Relaxed surfaces of SbZrTc2 (Fm-3m)

Miller indices refer to the conventional cell with roughly a = 6.5 Å. A slab's termination, or an adsorbate's site, needn't be the most stable one. Unless it was free, the lattice is the bulk crystal's, which may come from another functional.

A (110) slab (8 Sb, 16 Tc and 8 Zr atoms), relaxed in RPBE:
32
Lattice="6.5464 0 0 0 9.2581 0 0 0 21.9436" pbc="T T F"
Sb 6.543 0.193 7.308
Sb 6.543 4.443 7.339
Zr 3.27 4.974 7.338
Zr 3.27 8.914 7.322
Tc 2.057 2.316 7.638
Tc 4.482 2.316 7.638
Tc 1.354 6.95 7.702
Tc 5.185 6.95 7.702
Tc 1.676 0.027 9.64
Tc 4.863 0.027 9.64
Zr 6.543 2.306 9.726
Tc 1.704 4.624 9.677
Tc 4.836 4.624 9.677
Sb 3.27 6.929 9.849
Zr 6.543 6.973 9.946
Sb 3.27 2.344 10.044
Sb 6.543 4.598 11.857
Zr 3.27 9.228 11.955
Sb 6.543 0.013 12.051
Tc 1.563 2.319 12.224
Tc 4.977 2.319 12.224
Zr 3.27 4.636 12.174
Tc 1.59 6.915 12.261
Tc 4.95 6.915 12.261
Tc 1.912 9.251 14.198
Tc 4.627 9.251 14.198
Tc 1.209 4.627 14.263
Tc 5.33 4.627 14.263
Zr 6.543 1.968 14.562
Sb 3.27 2.5 14.562
Sb 3.27 6.749 14.592
Zr 6.543 7.287 14.579

A (110) slab with N added as an adsorbate (1 N, 8 Sb, 16 Tc and 8 Zr atoms), relaxed in RPBE with the first 16 atoms held:
33
Lattice="6.5464 0 0 0 9.2581 0 0 0 21.9436" pbc="T T F"
Sb 6.543 0.193 6.058
Sb 6.543 4.443 6.089
Zr 3.27 4.974 6.088
Zr 3.27 8.914 6.072
Tc 2.057 2.316 6.388
Tc 4.482 2.316 6.388
Tc 1.354 6.95 6.452
Tc 5.185 6.95 6.452
Tc 1.676 0.027 8.39
Tc 4.863 0.027 8.39
Tc 1.704 4.624 8.427
Tc 4.836 4.624 8.427
Zr 6.543 2.306 8.476
Sb 3.27 6.929 8.599
Zr 6.543 6.973 8.696
Sb 3.27 2.344 8.794
Sb 6.543 0.037 10.735
Zr 3.27 4.665 10.784
Zr 3.27 9.257 10.774
Tc 1.561 2.323 10.941
Tc 4.979 2.323 10.941
Sb 6.543 4.633 10.859
Tc 1.594 6.975 10.972
Tc 4.945 6.975 10.972
Tc 1.847 4.65 13.021
Tc 4.693 4.65 13.021
Tc 1.536 0.018 13.089
Tc 5.004 0.018 13.089
Sb 3.27 2.227 13.227
Zr 6.543 2.495 13.286
Zr 6.543 6.792 13.298
Sb 3.27 7.071 13.265
N 6.543 0.04 14.182

A (110) slab (8 Sb, 16 Tc and 8 Zr atoms), relaxed in RPBE with the first 16 atoms held:
32
Lattice="6.5464 0 0 0 9.2581 0 0 0 21.9436" pbc="T T F"
Sb 6.543 0.193 6.058
Sb 6.543 4.443 6.089
Zr 3.27 4.974 6.088
Zr 3.27 8.914 6.072
Tc 2.057 2.316 6.388
Tc 4.482 2.316 6.388
Tc 1.354 6.95 6.452
Tc 5.185 6.95 6.452
Tc 1.676 0.027 8.39
Tc 4.863 0.027 8.39
Tc 1.704 4.624 8.427
Tc 4.836 4.624 8.427
Zr 6.543 2.306 8.476
Sb 3.27 6.929 8.599
Zr 6.543 6.973 8.696
Sb 3.27 2.344 8.794
Sb 6.543 0.023 10.812
Sb 6.543 4.626 10.801
Zr 3.27 4.652 10.843
Zr 3.27 9.252 10.796
Tc 1.563 2.321 10.927
Tc 4.976 2.321 10.927
Tc 1.605 6.955 10.954
Tc 4.935 6.955 10.954
Tc 1.712 0.004 12.986
Tc 4.827 0.004 12.986
Tc 1.665 4.644 13.003
Tc 4.875 4.644 13.003
Zr 6.543 2.307 13.234
Sb 3.27 2.342 13.256
Sb 3.27 6.936 13.295
Zr 6.543 6.971 13.251
